Relaxed structures from a DFT study of Be on Ga's site at the coherent twin boundary on (111) in GaP (F-43m); a rotation twin

They can include metastable forms, forms that only their symmetry keeps from distorting, and reference structures, such as a clean host or a free molecule. Many lattices were held, and may come from another functional. Learned potentials proposed many of the starting structures, and made any amorphous part.

A periodic cell with the fault and a point defect at one site (1 Be, 143 Ga and 144 P atoms, charge -1), relaxed in r2SCAN:
288
Lattice="11.5961 -6.695 0 0 13.3901 0 0 0 37.8991" pbc="T T T"
P 5.798 -3.348 2.361
P 9.663 -3.348 2.361
P 0 0 2.36
P 3.865 0 2.36
P 7.731 0 2.36
P 1.933 3.347 2.36
P 5.798 3.347 2.36
P 9.664 3.347 2.361
P 0 6.695 2.361
P 3.865 6.695 2.36
P 7.731 6.695 2.361
P 1.932 10.042 2.361
Ga 7.731 -4.463 3.157
Ga 1.933 -1.116 3.155
Ga 5.798 -1.116 3.155
Ga 9.663 -1.116 3.155
Ga 0 2.232 3.155
Ga 3.865 2.232 3.154
Ga 7.731 2.232 3.155
Ga 1.933 5.579 3.155
Ga 5.798 5.579 3.155
Ga 9.664 5.579 3.155
Ga 0 8.927 3.157
Ga 3.865 8.927 3.155
P 7.731 -4.463 5.522
P 1.933 -1.116 5.518
P 5.798 -1.116 5.518
P 9.664 -1.116 5.519
P 0 2.231 5.518
P 3.865 2.232 5.518
P 7.731 2.232 5.518
P 1.933 5.579 5.518
P 5.798 5.579 5.518
P 9.664 5.579 5.519
P 0 8.927 5.521
P 3.866 8.927 5.519
Ga 9.665 -5.579 6.316
Ga 3.865 -2.231 6.315
Ga 7.731 -2.23 6.316
Ga 1.933 1.116 6.315
Ga 5.798 1.116 6.315
Ga 9.662 1.116 6.316
Ga 0.001 4.463 6.314
Ga 3.865 4.463 6.315
Ga 7.731 4.463 6.314
Ga 1.934 7.81 6.316
Ga 5.797 7.81 6.316
Ga 0 11.159 6.316
P 9.667 -5.58 8.677
P 3.865 -2.23 8.675
P 7.73 -2.229 8.677
P 1.935 1.117 8.675
P 5.796 1.117 8.675
P 9.66 1.115 8.677
P 0.002 4.462 8.675
P 3.866 4.461 8.674
P 7.73 4.463 8.675
P 1.935 7.809 8.677
P 5.796 7.808 8.677
P 0.001 11.161 8.677
Ga 5.798 -3.348 9.475
Ga 9.664 -3.347 9.475
Ga 0.007 0.004 9.486
Ga 3.866 0.002 9.483
Ga 7.725 0.004 9.486
Ga 1.935 3.347 9.483
Ga 5.797 3.347 9.483
Ga 9.664 3.348 9.475
Ga -0.001 6.695 9.474
Ga 3.866 6.688 9.486
Ga 7.732 6.695 9.475
Ga 1.934 10.042 9.475
P 5.797 -3.348 11.846
P 9.664 -3.347 11.846
P 9.663 3.348 11.846
P 0 6.694 11.846
P 7.731 6.694 11.846
P 1.934 10.042 11.846
P 0.014 0.008 11.859
P 3.866 0.008 11.851
P 7.716 0.008 11.859
P 1.939 3.344 11.851
P 5.792 3.344 11.851
P 3.865 6.678 11.859
Ga 9.667 -5.582 12.639
Ga 3.865 -2.223 12.64
Ga 7.731 -2.228 12.639
Ga 9.66 1.113 12.639
Ga 0.007 4.459 12.64
Ga 7.724 4.459 12.64
Ga 1.936 7.809 12.639
Ga 5.794 7.809 12.639
Ga 0 11.162 12.639
Ga 1.945 1.123 12.696
Ga 5.786 1.123 12.696
Ga 3.866 4.449 12.696
P 9.68 -5.574 15
P 3.865 -2.224 14.999
P 7.718 -2.222 15
P 9.648 1.121 15
P 2.055 1.186 15.045
P 5.675 1.187 15.045
P 3.866 4.321 15.045
P 0.007 4.459 14.999
P 7.724 4.459 15
P 1.936 7.794 15
P 5.795 7.794 15
P 0.013 11.169 15
Ga 7.731 -4.464 15.773
Ga 1.943 -1.057 15.763
Ga 5.787 -1.057 15.762
Ga 9.667 -1.119 15.771
Ga 0.057 2.211 15.763
Be 3.865 2.231 15.779
Ga 7.674 2.211 15.763
Ga 1.979 5.54 15.762
Ga 5.752 5.54 15.763
Ga 9.659 5.576 15.771
Ga 0 8.927 15.773
Ga 3.865 8.93 15.771
P 3.866 2.231 17.992
P 7.731 -4.464 18.142
P 1.939 -1.11 18.138
P 5.792 -1.109 18.137
P 9.663 -1.116 18.142
P 0.009 2.234 18.138
P 7.722 2.233 18.138
P 1.935 5.57 18.137
P 5.796 5.571 18.138
P 9.664 5.579 18.142
P 0 8.927 18.142
P 3.865 8.925 18.142
Ga 9.672 -3.351 18.918
Ga 5.797 -3.339 18.917
Ga 0.006 0.003 18.918
Ga 7.725 0.003 18.918
Ga 3.865 0.053 18.89
Ga 1.98 3.32 18.89
Ga 5.752 3.32 18.891
Ga 9.655 3.344 18.918
Ga 0.007 6.689 18.917
Ga 3.865 6.688 18.918
Ga 7.724 6.69 18.918
Ga 1.934 10.051 18.918
P 5.798 -3.346 21.292
P 9.665 -3.349 21.292
P 0.001 0.001 21.294
P 3.865 0.008 21.275
P 7.729 0.001 21.294
P 1.94 3.343 21.275
P 5.791 3.343 21.275
P 9.662 3.347 21.292
P 0.001 6.694 21.292
P 3.866 6.693 21.294
P 7.73 6.694 21.293
P 1.933 10.044 21.292
Ga 3.865 -2.221 22.067
Ga 7.732 -2.231 22.076
Ga 1.938 1.118 22.073
Ga 5.793 1.118 22.073
Ga 9.663 1.114 22.076
Ga 0.009 4.458 22.067
Ga 3.865 4.457 22.073
Ga 7.722 4.458 22.067
Ga 1.934 7.811 22.076
Ga 5.797 7.811 22.076
Ga 9.663 7.809 22.076
Ga -0.001 11.159 22.076
P 3.865 -2.229 24.444
P 1.933 1.116 24.449
P 5.797 1.116 24.449
P 9.664 1.115 24.45
P 0.002 4.462 24.444
P 3.865 4.462 24.449
P 7.728 4.462 24.444
P 9.663 -5.58 24.45
P 7.731 -2.232 24.45
P 1.933 7.811 24.45
P 5.798 7.811 24.45
P 0 11.158 24.45
Ga 7.731 -4.464 25.236
Ga 1.933 -1.115 25.234
Ga 5.797 -1.115 25.234
Ga 9.665 -1.117 25.233
Ga 0.001 2.232 25.234
Ga 3.865 2.231 25.236
Ga 7.73 2.231 25.234
Ga 1.933 5.578 25.234
Ga 5.798 5.578 25.234
Ga 9.661 5.577 25.233
Ga 0 8.927 25.236
Ga 3.865 8.929 25.233
P 7.731 -4.464 27.608
P 1.933 -1.116 27.606
P 5.798 -1.116 27.606
P 9.664 -1.117 27.606
P 0 2.232 27.606
P 3.865 2.231 27.607
P 7.731 2.231 27.606
P 1.933 5.579 27.606
P 5.798 5.579 27.606
P 9.662 5.578 27.606
P 0 8.927 27.608
P 3.865 8.927 27.606
Ga 5.798 -3.348 28.4
Ga 9.663 -3.348 28.4
Ga -0.001 -0.001 28.398
Ga 3.865 0 28.4
Ga 7.731 -0.001 28.399
Ga 1.932 3.347 28.4
Ga 5.798 3.347 28.399
Ga 9.663 3.347 28.4
Ga 0 6.694 28.399
Ga 3.865 6.695 28.399
Ga 7.73 6.694 28.4
Ga 1.932 10.042 28.4
P 5.798 -3.348 30.783
P 9.663 -3.348 30.783
P 0 0 30.782
P 3.865 0 30.783
P 7.731 0 30.782
P 1.932 3.347 30.783
P 5.798 3.347 30.783
P 9.663 3.347 30.783
P 0 6.695 30.783
P 3.865 6.695 30.782
P 7.731 6.695 30.783
P 1.933 10.042 30.783
Ga 7.731 -4.463 31.574
Ga 1.933 -1.116 31.574
Ga 5.798 -1.116 31.574
Ga 9.663 -1.116 31.574
Ga 0 2.232 31.574
Ga 3.865 2.232 31.574
Ga 7.731 2.232 31.574
Ga 1.933 5.579 31.574
Ga 5.798 5.579 31.574
Ga 9.664 5.579 31.574
Ga 0 8.927 31.574
Ga 3.865 8.926 31.574
P 7.73 -4.463 33.942
P 1.932 -1.116 33.942
P 5.798 -1.116 33.942
P 9.663 -1.116 33.942
P 0 2.231 33.942
P 3.865 2.232 33.942
P 7.73 2.232 33.942
P 1.932 5.579 33.942
P 5.798 5.579 33.942
P 9.663 5.579 33.942
P 0 8.926 33.942
P 3.865 8.926 33.942
Ga 9.663 -5.579 34.733
Ga 3.865 -2.232 34.733
Ga 7.731 -2.232 34.733
Ga 1.933 1.116 34.733
Ga 5.798 1.115 34.733
Ga 9.663 1.116 34.733
Ga 0 4.463 34.733
Ga 3.865 4.463 34.733
Ga 7.731 4.463 34.733
Ga 1.933 7.811 34.733
Ga 5.798 7.81 34.733
Ga 0 11.158 34.733
P 9.663 -5.579 37.101
P 3.865 -2.232 37.101
P 7.731 -2.232 37.101
P 1.933 1.116 37.1
P 5.798 1.115 37.1
P 9.663 1.116 37.101
P 0 4.463 37.101
P 3.865 4.463 37.1
P 7.731 4.463 37.101
P 1.932 7.811 37.101
P 5.798 7.81 37.101
P 0 11.158 37.101
Ga 5.798 -3.348 37.894
Ga 9.663 -3.348 37.894
Ga 0 0 37.893
Ga 3.865 0 37.894
Ga 7.731 0 37.894
Ga 1.933 3.347 37.894
Ga 5.798 3.347 37.893
Ga 9.663 3.347 37.894
Ga 0 6.695 37.894
Ga 3.865 6.695 37.894
Ga 7.731 6.695 37.894
Ga 1.932 10.042 37.894

A periodic cell with the fault and a point defect at one site (1 Be, 143 Ga and 144 P atoms, charge -1), relaxed in r2SCAN:
288
Lattice="11.5961 -6.695 0 0 13.3901 0 0 0 37.8991" pbc="T T T"
Ga 9.67 -3.346 -0.001
Ga 0.011 0.003 -0.001
Ga 7.725 0.003 0
Ga 9.663 3.349 -0.001
Ga 0.002 6.69 0
Ga 3.868 6.686 0.001
Ga 7.735 6.689 -0.001
Ga 1.939 10.043 -0.001
Ga 5.796 10.042 -0.001
Ga 3.868 0.012 0.057
Ga 1.948 3.34 0.057
Ga 5.788 3.339 0.056
P 9.682 -3.352 2.361
P 5.798 -3.33 2.361
P 0.01 0.006 2.36
P 7.726 0.006 2.361
P 3.868 0.144 2.407
P 2.059 3.278 2.407
P 5.677 3.278 2.407
P 9.65 3.343 2.36
P 0.015 6.686 2.361
P 3.868 6.688 2.361
P 7.721 6.685 2.36
P 1.938 10.06 2.36
Ga 7.734 -4.462 3.134
Ga 1.981 -1.076 3.124
Ga 5.755 -1.076 3.124
Ga 9.662 -1.112 3.132
Be 3.868 2.233 3.14
Ga 0.06 2.254 3.124
Ga 7.677 2.254 3.124
Ga 1.946 5.522 3.125
Ga 5.791 5.522 3.124
Ga 9.67 5.583 3.132
Ga 0.002 8.929 3.135
Ga 3.868 8.924 3.132
P 3.869 2.235 5.354
P 7.733 -4.46 5.504
P 1.937 -1.103 5.499
P 5.798 -1.104 5.499
P 9.667 -1.113 5.504
P 0.011 2.233 5.499
P 7.725 2.234 5.499
P 1.942 5.577 5.5
P 5.795 5.577 5.499
P 9.665 5.583 5.503
P 0.002 8.931 5.504
P 3.867 8.931 5.503
Ga 9.674 -5.571 6.279
Ga 3.867 -2.221 6.279
Ga 7.727 -2.222 6.279
Ga 1.983 1.147 6.252
Ga 5.755 1.147 6.252
Ga 9.658 1.123 6.279
Ga 3.868 4.414 6.251
Ga 0.008 4.464 6.279
Ga 7.728 4.465 6.279
Ga 1.936 7.806 6.279
Ga 5.799 7.806 6.279
Ga 0.009 11.168 6.279
P 1.941 1.125 8.636
P 5.793 1.125 8.636
P 3.867 4.461 8.635
P 9.665 -5.574 8.653
P 3.866 -2.224 8.653
P 7.732 -2.226 8.652
P 9.664 1.121 8.653
P 0.004 4.467 8.653
P 7.731 4.467 8.653
P 1.934 7.815 8.652
P 5.799 7.815 8.652
P 0.002 11.164 8.652
Ga 5.798 -3.342 9.44
Ga 9.666 -3.341 9.441
Ga 0.01 0.01 9.433
Ga 3.867 0.011 9.439
Ga 7.724 0.01 9.433
Ga 1.939 3.35 9.438
Ga 5.795 3.35 9.438
Ga 9.664 3.354 9.441
Ga 0.001 6.699 9.441
Ga 3.867 6.69 9.432
Ga 7.732 6.699 9.441
Ga 1.935 10.048 9.441
P 5.797 -3.343 11.827
P 9.663 -3.343 11.827
P 0.002 0.005 11.822
P 3.865 0.005 11.826
P 7.728 0.006 11.822
P 1.933 3.352 11.826
P 5.797 3.351 11.826
P 9.663 3.353 11.827
P -0.001 6.699 11.827
P 3.865 6.697 11.822
P 7.73 6.7 11.827
P 1.933 10.046 11.827
Ga 9.664 -5.575 12.613
Ga 3.865 -2.226 12.614
Ga 7.73 -2.226 12.613
Ga 1.933 1.121 12.614
Ga 5.797 1.12 12.614
Ga 9.661 1.12 12.613
Ga 0 4.467 12.614
Ga 3.865 4.467 12.614
Ga 7.729 4.467 12.614
Ga 1.933 7.814 12.613
Ga 5.796 7.814 12.613
Ga 0 11.164 12.613
P 9.662 -5.578 14.985
P 3.864 -2.229 14.985
P 7.729 -2.229 14.985
P 11.594 -2.23 14.985
P 1.931 1.118 14.986
P 5.796 1.118 14.986
P 9.661 1.117 14.985
P 3.863 4.466 14.986
P 7.728 4.466 14.985
P 11.595 4.466 14.985
P 1.931 7.813 14.984
P 5.795 7.812 14.985
Ga 7.729 -4.462 15.771
Ga 11.594 -4.462 15.774
Ga 1.931 -1.114 15.773
Ga 5.796 -1.114 15.774
Ga 9.661 -1.114 15.773
Ga 3.863 2.234 15.773
Ga 7.729 2.234 15.773
Ga 11.594 2.234 15.771
Ga 1.931 5.581 15.773
Ga 5.796 5.581 15.774
Ga 9.661 5.58 15.773
Ga 3.863 8.929 15.773
P 7.728 -4.462 18.143
P 11.593 -4.463 18.145
P 1.93 -1.114 18.144
P 5.795 -1.115 18.145
P 9.66 -1.115 18.144
P 3.862 2.233 18.144
P 7.728 2.233 18.144
P 11.593 2.232 18.143
P 1.93 5.58 18.144
P 5.795 5.58 18.145
P 9.66 5.58 18.144
P 3.862 8.928 18.144
Ga 9.66 -3.347 18.934
Ga 3.862 0.001 18.934
Ga 7.727 0.001 18.934
Ga 11.593 0 18.934
Ga 1.929 3.349 18.934
Ga 5.795 3.348 18.935
Ga 9.661 3.348 18.934
Ga 3.862 6.696 18.934
Ga 7.727 6.696 18.934
Ga 11.593 6.695 18.935
Ga 1.929 10.044 18.933
Ga 5.795 10.043 18.934
P 9.66 -3.349 21.303
P 3.862 -0.001 21.304
P 7.727 -0.001 21.304
P 11.593 -0.001 21.303
P 1.929 3.346 21.304
P 5.795 3.347 21.304
P 9.66 3.346 21.303
P 3.862 6.694 21.304
P 7.727 6.694 21.303
P 11.593 6.694 21.304
P 1.929 10.041 21.303
P 5.795 10.041 21.304
Ga 7.727 -2.233 22.095
Ga 11.593 -2.233 22.095
Ga 1.93 1.114 22.095
Ga 5.795 1.114 22.095
Ga 9.66 1.114 22.095
Ga 3.862 4.462 22.095
Ga 7.728 4.462 22.095
Ga 11.593 4.462 22.095
Ga 1.93 7.809 22.095
Ga 5.795 7.809 22.095
Ga 9.66 7.809 22.095
Ga 3.862 11.157 22.095
P 7.729 -2.236 24.463
P 11.594 -2.236 24.463
P 1.93 1.112 24.463
P 5.796 1.112 24.463
P 9.661 1.112 24.462
P 3.863 4.46 24.463
P 7.728 4.46 24.463
P 11.594 4.46 24.462
P 1.931 7.807 24.462
P 5.796 7.807 24.463
P 9.661 7.807 24.462
P 3.863 11.155 24.463
Ga 11.594 -4.467 25.256
Ga 5.796 -1.119 25.255
Ga 9.661 -1.12 25.255
Ga 3.863 2.228 25.256
Ga 7.729 2.227 25.256
Ga 11.594 2.228 25.255
Ga 1.931 5.575 25.256
Ga 5.796 5.576 25.256
Ga 9.661 5.575 25.255
Ga 3.863 8.923 25.255
Ga 7.729 8.923 25.256
Ga 1.931 12.27 25.255
P 5.798 -1.121 27.62
P 9.662 -1.122 27.62
P -0.001 2.226 27.62
P 3.864 2.226 27.62
P 7.73 2.226 27.62
P 1.932 5.573 27.62
P 5.797 5.574 27.62
P 9.663 5.573 27.62
P -0.001 8.921 27.62
P 3.865 8.921 27.62
P 7.73 8.921 27.62
P 1.932 12.269 27.62
Ga 9.663 -3.353 28.42
Ga 3.865 -0.006 28.42
Ga 7.73 -0.006 28.421
Ga 11.595 -0.006 28.42
Ga 1.931 3.341 28.42
Ga 5.797 3.342 28.42
Ga 9.663 3.342 28.42
Ga 3.864 6.689 28.422
Ga 7.73 6.689 28.42
Ga 11.595 6.689 28.421
Ga 1.932 10.037 28.42
Ga 5.797 10.037 28.419
P 9.664 -3.352 30.795
P 3.866 -0.004 30.795
P 7.732 -0.004 30.797
P 1.933 3.343 30.795
P 5.798 3.343 30.795
P 9.663 3.343 30.795
P 0 6.691 30.795
P 3.865 6.692 30.797
P 7.731 6.69 30.795
P 1.933 10.039 30.795
P 5.798 10.039 30.794
P 0 13.385 30.797
Ga 5.798 -1.12 31.594
Ga 9.665 -1.121 31.595
Ga 0 2.228 31.594
Ga 3.865 2.227 31.594
Ga 7.731 2.228 31.594
Ga 1.933 5.575 31.594
Ga 5.798 5.575 31.594
Ga 9.662 5.574 31.595
Ga 0.001 8.923 31.592
Ga 3.866 8.924 31.595
Ga 7.731 8.922 31.592
Ga 1.934 12.27 31.594
P 1.935 -1.117 33.954
P 5.8 -1.118 33.954
P 9.669 -1.121 33.957
P 0.003 2.228 33.954
P 3.867 2.228 33.953
P 7.731 2.227 33.954
P 1.936 5.575 33.954
P 5.798 5.574 33.955
P 9.661 5.574 33.956
P 0.002 8.923 33.952
P 3.868 8.928 33.956
P 7.732 8.923 33.952
Ga 7.734 -2.235 34.748
Ga 9.665 1.113 34.748
Ga 1.936 7.808 34.748
Ga 5.8 7.807 34.747
Ga 9.665 7.808 34.748
Ga 0.002 11.156 34.747
Ga 3.867 -2.228 34.758
Ga 1.936 1.114 34.756
Ga 5.798 1.113 34.756
Ga 0.007 4.457 34.758
Ga 3.866 4.458 34.756
Ga 7.728 4.457 34.758
P 9.667 -5.581 37.108
P 3.868 -2.218 37.12
P 7.733 -2.233 37.108
P 1.943 1.119 37.113
P 5.793 1.118 37.113
P 9.665 1.114 37.108
P 0.017 4.455 37.12
P 3.868 4.455 37.113
P 7.719 4.454 37.12
P 1.936 7.809 37.108
P 5.8 7.808 37.107
P 0.002 11.157 37.107

A periodic cell with the fault and a point defect at one site (1 Be, 143 Ga and 144 P atoms, charge -1), relaxed in r2SCAN:
288
Lattice="11.5961 -6.695 0 0 13.3901 0 0 0 37.8991" pbc="T T T"
P 0.001 13.388 2.197
P 9.671 -3.356 2.344
P 3.859 -0.004 2.344
P 7.732 -0.002 2.349
P 1.928 3.339 2.344
P 5.799 3.345 2.349
P 9.667 3.353 2.344
P 0.001 6.693 2.349
P 3.867 6.693 2.349
P 7.74 6.69 2.344
P 1.932 10.048 2.344
P 5.8 10.04 2.349
Ga 1.888 -1.091 3.096
Ga 5.792 -1.115 3.124
Ga 9.666 -1.127 3.124
Ga 0.002 2.175 3.095
Ga 3.861 2.226 3.125
Ga 7.739 2.234 3.124
Ga 1.933 5.568 3.124
Ga 5.807 5.58 3.124
Ga 9.712 5.604 3.095
Ga 0.002 8.931 3.125
Ga 3.86 8.93 3.124
Ga 7.738 8.921 3.125
P 1.927 -1.113 5.481
P 5.798 -1.117 5.499
P 9.664 -1.119 5.499
P 0.001 2.222 5.48
P 3.865 2.229 5.5
P 7.733 2.231 5.499
P 1.933 5.576 5.499
P 5.8 5.578 5.499
P 9.671 5.582 5.48
P 0.001 8.927 5.5
P 3.865 8.926 5.499
P 7.733 8.924 5.5
Ga 9.669 -5.584 6.279
Ga 3.857 -2.228 6.273
Ga 7.731 -2.234 6.282
Ga 1.929 1.112 6.279
Ga 5.799 1.115 6.282
Ga 9.666 1.114 6.282
Ga 0.001 4.451 6.272
Ga 3.867 4.461 6.282
Ga 7.741 4.467 6.273
Ga 1.933 7.809 6.282
Ga 5.799 7.811 6.282
Ga 0.001 11.163 6.279
P 3.863 -2.231 8.649
P 0 4.46 8.649
P 7.734 4.464 8.649
P 9.664 -5.58 8.653
P 7.731 -2.232 8.655
P 1.933 1.115 8.653
P 5.799 1.115 8.655
P 9.664 1.115 8.655
P 3.866 4.463 8.655
P 1.933 7.81 8.655
P 5.798 7.81 8.655
P 0 11.158 8.653
Ga 5.796 -3.347 9.443
Ga 9.664 -3.349 9.444
Ga 0.001 0 9.445
Ga 3.865 0 9.445
Ga 7.731 -0.001 9.446
Ga 1.933 3.346 9.445
Ga 5.801 3.348 9.443
Ga 9.665 3.348 9.445
Ga 0 6.692 9.443
Ga 3.866 6.695 9.446
Ga 7.732 6.695 9.444
Ga 1.933 10.043 9.445
P 5.797 -3.347 11.829
P 9.663 -3.347 11.83
P 0 0.001 11.83
P 3.865 0.001 11.83
P 7.731 0.001 11.831
P 1.933 3.348 11.83
P 5.799 3.349 11.829
P 9.663 3.348 11.83
P 0 6.695 11.829
P 3.865 6.696 11.831
P 7.731 6.696 11.83
P 1.933 10.043 11.83
Ga 9.663 -5.578 12.619
Ga 3.865 -2.231 12.619
Ga 7.73 -2.231 12.619
Ga 1.932 1.117 12.619
Ga 5.798 1.117 12.619
Ga 9.663 1.116 12.619
Ga 0 4.464 12.619
Ga 3.865 4.464 12.619
Ga 7.731 4.464 12.619
Ga 1.932 7.811 12.619
Ga 5.798 7.812 12.619
Ga 0 11.159 12.619
P 9.663 -5.577 14.989
P 3.865 -2.23 14.989
P 7.73 -2.23 14.988
P 1.932 1.118 14.989
P 5.798 1.118 14.989
P 9.663 1.118 14.989
P 0 4.465 14.989
P 3.865 4.465 14.989
P 7.731 4.465 14.989
P 1.932 7.813 14.989
P 5.798 7.813 14.989
P 0 11.16 14.989
Ga 7.731 -4.461 15.778
Ga 1.932 -1.114 15.778
Ga 5.798 -1.114 15.778
Ga 9.663 -1.114 15.778
Ga 0 2.234 15.778
Ga 3.865 2.234 15.778
Ga 7.731 2.233 15.778
Ga 1.932 5.581 15.778
Ga 5.798 5.581 15.778
Ga 9.663 5.581 15.778
Ga 0 8.929 15.778
Ga 3.865 8.928 15.778
P 7.73 -4.46 18.147
P 1.932 -1.113 18.147
P 5.797 -1.113 18.147
P 9.663 -1.113 18.147
P -0.001 2.235 18.147
P 3.865 2.235 18.147
P 7.73 2.235 18.147
P 1.932 5.582 18.147
P 5.798 5.583 18.147
P 9.663 5.583 18.147
P -0.001 8.93 18.147
P 3.865 8.93 18.147
Ga 5.797 -3.344 18.939
Ga 9.663 -3.344 18.939
Ga -0.001 0.003 18.939
Ga 3.865 0.003 18.939
Ga 7.73 0.003 18.939
Ga 1.932 3.351 18.939
Ga 5.797 3.351 18.939
Ga 9.663 3.351 18.939
Ga -0.001 6.698 18.939
Ga 3.865 6.698 18.939
Ga 7.73 6.699 18.939
Ga 1.932 10.046 18.939
P 5.797 -3.345 21.307
P 9.662 -3.345 21.306
P -0.001 0.002 21.306
P 3.865 0.003 21.306
P 7.73 0.003 21.306
P 5.798 3.35 21.306
P 9.663 3.35 21.306
P 1.932 3.35 21.306
P -0.001 6.697 21.306
P 3.865 6.698 21.306
P 7.73 6.698 21.306
P 1.932 10.045 21.306
Ga 9.662 -5.577 22.099
Ga 3.864 -2.229 22.1
Ga 7.73 -2.229 22.1
Ga 1.932 1.118 22.099
Ga 5.797 1.118 22.1
Ga 9.662 1.118 22.1
Ga -0.001 4.465 22.1
Ga 3.864 4.466 22.1
Ga 7.73 4.466 22.099
Ga 1.932 7.813 22.1
Ga 5.797 7.813 22.1
Ga -0.001 11.161 22.1
P 9.663 -5.577 24.465
P 3.865 -2.23 24.465
P 7.73 -2.23 24.466
P 1.932 1.118 24.465
P 5.797 1.118 24.466
P 9.663 1.118 24.465
P -0.001 4.465 24.465
P 3.865 4.465 24.465
P 7.73 4.465 24.465
P 1.932 7.813 24.465
P 5.797 7.813 24.466
P -0.001 11.16 24.465
Ga 7.73 -4.462 25.26
Ga 1.932 -1.114 25.26
Ga 5.797 -1.114 25.26
Ga 9.663 -1.114 25.261
Ga -0.001 2.234 25.26
Ga 3.864 2.233 25.26
Ga 7.73 2.233 25.261
Ga 1.932 5.581 25.26
Ga 5.798 5.581 25.26
Ga 9.662 5.581 25.26
Ga -0.001 8.929 25.26
Ga 3.865 8.929 25.261
P 7.732 -4.463 27.622
P 1.932 -1.115 27.622
P 5.797 -1.115 27.623
P 9.664 -1.114 27.623
P 0 2.233 27.622
P 3.864 2.232 27.622
P 7.73 2.233 27.623
P 1.932 5.581 27.623
P 5.798 5.579 27.623
P 9.663 5.58 27.622
P 0 8.929 27.622
P 3.866 8.929 27.623
Ga 5.8 -3.348 28.426
Ga 9.663 -3.347 28.425
Ga 0 0.001 28.424
Ga 3.865 0.001 28.425
Ga 7.73 0.001 28.423
Ga 1.932 3.348 28.425
Ga 5.796 3.347 28.426
Ga 9.663 3.349 28.425
Ga 0 6.698 28.426
Ga 3.865 6.696 28.423
Ga 7.731 6.696 28.425
Ga 1.932 10.044 28.425
P 5.803 -3.35 30.8
P 9.665 -3.348 30.798
P 0.001 0 30.796
P 3.865 -0.001 30.798
P 7.731 0 30.796
P 1.932 3.347 30.798
P 5.794 3.345 30.8
P 9.664 3.349 30.798
P 0 6.7 30.8
P 3.866 6.695 30.796
P 7.733 6.694 30.798
P 1.933 10.044 30.798
Ga 7.737 -4.467 31.604
Ga 1.932 -1.115 31.602
Ga 5.798 -1.117 31.594
Ga 9.665 -1.116 31.594
Ga 0.001 2.23 31.602
Ga 3.86 2.228 31.604
Ga 7.731 2.232 31.594
Ga 1.933 5.579 31.594
Ga 5.799 5.579 31.594
Ga 9.666 5.58 31.602
Ga 0.001 8.933 31.604
Ga 3.866 8.927 31.594
P 7.746 -4.473 33.965
P 1.927 -1.114 33.958
P 5.798 -1.118 33.953
P 9.665 -1.117 33.953
P 0.001 2.223 33.957
P 3.852 2.222 33.965
P 7.731 2.231 33.953
P 1.933 5.578 33.952
P 5.8 5.577 33.953
P 9.671 5.582 33.957
P 0.001 8.942 33.965
P 3.867 8.926 33.953
Ga 3.859 -2.229 34.744
Ga 7.732 -2.237 34.743
Ga 5.796 1.116 34.743
Ga 9.668 1.117 34.743
Ga 0.001 4.453 34.744
Ga 3.866 4.458 34.743
Ga 7.74 4.466 34.744
Ga 1.93 7.812 34.743
Ga 5.803 7.811 34.743
Ga 9.677 -5.588 34.8
Ga 1.921 1.107 34.8
Ga 0.001 11.171 34.8
P 7.745 -2.245 37.105
P 5.784 1.108 37.105
P 9.668 1.13 37.105
P 0.002 4.453 37.105
P 3.854 4.45 37.105
P 7.739 4.465 37.105
P 1.931 7.825 37.105
P 5.815 7.803 37.105
P 3.86 11.16 37.105
P 1.812 1.043 37.15
P 9.788 7.738 37.151
P 0.002 11.297 37.151
Ga 9.676 -3.409 37.868
Be 0.002 -0.002 37.883
Ga 3.81 0.018 37.868
Ga 7.732 -0.002 37.879
Ga 1.924 3.286 37.868
Ga 5.804 3.347 37.876
Ga 9.711 3.384 37.868
Ga 0.002 6.688 37.876
Ga 3.867 6.693 37.879
Ga 7.789 6.713 37.868
Ga 5.795 10.042 37.876
Ga 1.888 10.079 37.868
